Relaxed structures: R-3 CaPtF6(01-12) on C2/m MnPS3(001)

2 cells of CaPtF6(01-12) on 2 of MnPS3(001), with [01-1-1] along [1-10]; the film is strained by +4.3% and +3.0% in the plane and −0.7% along its normal. The learned potential PET-MAD placed the film on the substrate, for up to three pairs of terminations. DFT then relaxed up to 6 Å on each side of the interface, with the rest of the substrate held and the rest of the film rigid, and the same atoms of each slab alone.

The interface (10 Ca, 60 F, 12 Mn, 12 P, 10 Pt and 36 S atoms), relaxed in r2SCAN+rVV10:
140
Lattice="3.0137 -5.2192 0 9.0411 5.2192 0 0 0 50.4" pbc="T T F"
S 3.032 -3.523 6.69
S 6.046 -1.696 6.69
S 3.108 0 6.698
S 9.135 0 6.698
S 6.046 1.696 6.69
S 9.059 3.523 6.69
P 5.069 0 7.21
P 11.096 0 7.21
Mn 5.066 -3.475 8.307
Mn 2.052 -1.744 8.307
Mn 8.08 -1.744 8.307
Mn 8.08 1.744 8.307
P 5.063 0 9.404
P 11.091 0 9.404
S 4.086 -1.696 9.924
S 0.997 0 9.916
S 7.024 0 9.916
S 4.086 1.696 9.924
S 10.114 1.696 9.924
S 7.1 3.523 9.924
S 5.019 -3.523 13.187
S 2.006 -1.696 13.187
S 8.033 -1.696 13.187
S 5.095 0 13.194
S 11.123 0 13.194
S 8.033 1.696 13.187
P 1.029 0 13.706
P 7.056 0 13.706
Mn 4.04 -1.744 14.804
Mn 4.04 1.744 14.804
Mn 10.067 1.744 14.804
Mn 7.054 3.475 14.804
P 1.023 0 15.901
P 7.051 0 15.901
S 3.06 -3.523 16.421
S 6.074 -1.696 16.421
S 2.985 0 16.413
S 9.012 0 16.413
S 6.074 1.696 16.421
S 9.088 3.523 16.421
S 3.995 -1.714 19.678
S 1.051 -0.004 19.685
S 7.082 -0.004 19.684
S 3.991 1.692 19.665
S 10.027 1.699 19.684
S 7.009 3.526 19.671
P 3.019 -0.01 20.19
P 9.045 0.002 20.21
Mn 3.014 -3.485 21.307
Mn 6.027 -1.749 21.293
Mn 6.025 1.744 21.273
Mn 9.034 3.48 21.287
P 3.023 -0.001 22.387
P 9.037 0.004 22.413
S 5.057 -3.535 22.919
S 2.023 -1.69 22.922
S 8.051 -1.711 22.893
S 4.985 0.006 22.905
S 11.005 0.003 22.921
S 8.046 1.719 22.888
F 4.005 -2.091 25.177
F 8.703 -0.03 25.212
F 6.58 -3.045 26.121
F 10.202 2.065 26.228
F 5.675 -0.421 26.432
F 8.084 4.61 26.434
Pt 4.965 -2.186 26.819
Ca 1.221 -1.011 26.905
Pt 9.483 0.384 26.897
Ca 5.643 1.747 26.974
F 4.28 -3.982 27.165
F 7.858 1.38 27.32
F 3.374 -1.319 27.533
F 8.772 -1.299 27.573
F 5.884 -2.272 28.57
F 10.272 0.705 28.675
F 4.987 0.837 28.891
F 9.507 3.49 28.878
F 2.094 0.094 29.99
F 6.624 2.693 29.996
F 2.912 -2.596 30.067
F 7.421 0.006 30.05
Ca 5.12 -2.877 30.594
Pt 1.335 -1.591 30.611
Ca 9.636 -0.268 30.589
Pt 5.856 1.014 30.617
F 5.04 -0.643 31.226
F 4.291 2.014 31.179
F 9.561 1.967 31.226
F 8.812 4.623 31.179
F 2.237 -1.423 32.319
F 6.758 1.187 32.319
F 4.549 -3.67 32.637
F 9.07 -1.06 32.637
F 6.265 -1.835 33.729
F 10.785 0.775 33.729
F 3.999 0.71 33.767
F 8.52 3.319 33.767
Pt 5.449 -3.496 34.354
Ca 1.681 -2.19 34.358
Pt 9.969 -0.887 34.354
Ca 6.202 0.419 34.358
F 3.885 -2.503 34.936
F 8.406 0.107 34.936
F 1.621 0.06 34.983
F 6.141 2.67 34.983
F 3.338 1.89 36.076
F 7.859 4.499 36.076
F 5.65 -0.357 36.394
F 10.171 2.252 36.394
F 3.594 -3.807 37.523
F 8.114 -1.197 37.523
F 2.845 -1.132 37.486
F 7.366 1.478 37.486
Pt 2.029 -2.793 38.11
Pt 6.55 -0.184 38.11
Ca 2.782 1.122 38.114
Ca 7.303 3.732 38.114
F 4.985 0.823 38.693
F 9.505 3.433 38.693
F 5.794 -1.866 38.753
F 10.315 0.743 38.753
F 2.921 -2.614 39.829
F 7.441 -0.005 39.829
F 2.176 0.378 40.15
F 6.697 2.987 40.15
F 6.705 -2.955 41.438
F 4.571 -0.434 41.422
F 11.226 -0.346 41.438
F 9.091 2.176 41.422
Ca 2.254 -3.334 41.792
Ca 6.774 -0.725 41.792
Pt 2.967 0.533 41.957
Pt 7.488 3.143 41.957
F 4.367 -3.728 42.491
F 2.232 -1.194 42.468
F 8.888 -1.118 42.491
F 6.753 1.416 42.468
F 3.739 0.719 43.684
F 8.259 3.329 43.684

The strained slab of R-3 CaPtF6(01-12) alone (10 Ca, 60 F and 10 Pt atoms), relaxed in r2SCAN+rVV10:
80
Lattice="3.0137 -5.2192 0 9.0411 5.2192 0 0 0 32" pbc="T T F"
F 4.168 -2.431 6.702
F 8.691 0.171 6.703
F 5.681 -0.539 7.926
F 3.553 1.999 7.876
F 10.202 2.068 7.922
F 8.072 4.605 7.882
Pt 4.952 -2.27 8.425
Pt 9.472 0.339 8.426
Ca 1.15 -1.007 8.565
Ca 5.67 1.606 8.566
F 4.23 -4.01 8.933
F 8.748 -1.398 8.94
F 3.341 -1.316 8.972
F 7.861 1.297 8.969
F 5.758 -2.137 10.231
F 10.276 0.479 10.233
F 4.976 0.838 10.526
F 9.496 3.449 10.526
F 2.094 0.08 11.625
F 6.615 2.69 11.625
F 2.899 -2.605 11.682
F 7.42 0.004 11.682
Ca 5.112 -2.884 12.221
Pt 1.331 -1.6 12.249
Ca 9.633 -0.274 12.221
Pt 5.852 1.009 12.249
F 4.288 2.007 12.816
F 8.809 4.616 12.816
F 5.037 -0.65 12.863
F 9.558 1.96 12.863
F 2.234 -1.43 13.956
F 6.755 1.18 13.956
F 4.547 -3.676 14.274
F 9.067 -1.067 14.274
F 6.262 -1.842 15.366
F 3.997 0.703 15.404
F 10.783 0.768 15.366
F 8.517 3.312 15.404
Pt 5.446 -3.503 15.991
Ca 1.678 -2.197 15.995
Pt 9.967 -0.893 15.991
Ca 6.199 0.412 15.995
F 3.883 -2.51 16.573
F 1.618 0.053 16.62
F 8.403 0.1 16.573
F 6.138 2.663 16.62
F 3.335 1.883 17.712
F 7.856 4.492 17.712
F 5.648 -0.364 18.03
F 10.168 2.246 18.03
F 2.843 -1.139 19.123
F 7.363 1.471 19.123
F 3.591 -3.814 19.16
F 8.111 -1.204 19.16
Pt 2.027 -2.8 19.747
Pt 6.547 -0.191 19.747
Ca 2.779 1.115 19.751
Ca 7.3 3.725 19.751
F 4.982 0.817 20.33
F 9.503 3.426 20.33
F 5.792 -1.873 20.39
F 10.312 0.736 20.39
F 2.918 -2.621 21.466
F 7.438 -0.012 21.466
F 2.174 0.371 21.786
F 6.694 2.98 21.786
F 6.703 -2.962 23.075
F 4.568 -0.441 23.059
F 11.223 -0.352 23.075
F 9.089 2.169 23.059
Ca 2.251 -3.341 23.429
Ca 6.771 -0.732 23.429
Pt 2.964 0.527 23.595
Pt 7.485 3.136 23.595
F 4.364 -3.735 24.128
F 2.229 -1.201 24.105
F 8.885 -1.125 24.128
F 6.75 1.409 24.105
F 3.736 0.713 25.321
F 8.257 3.322 25.321
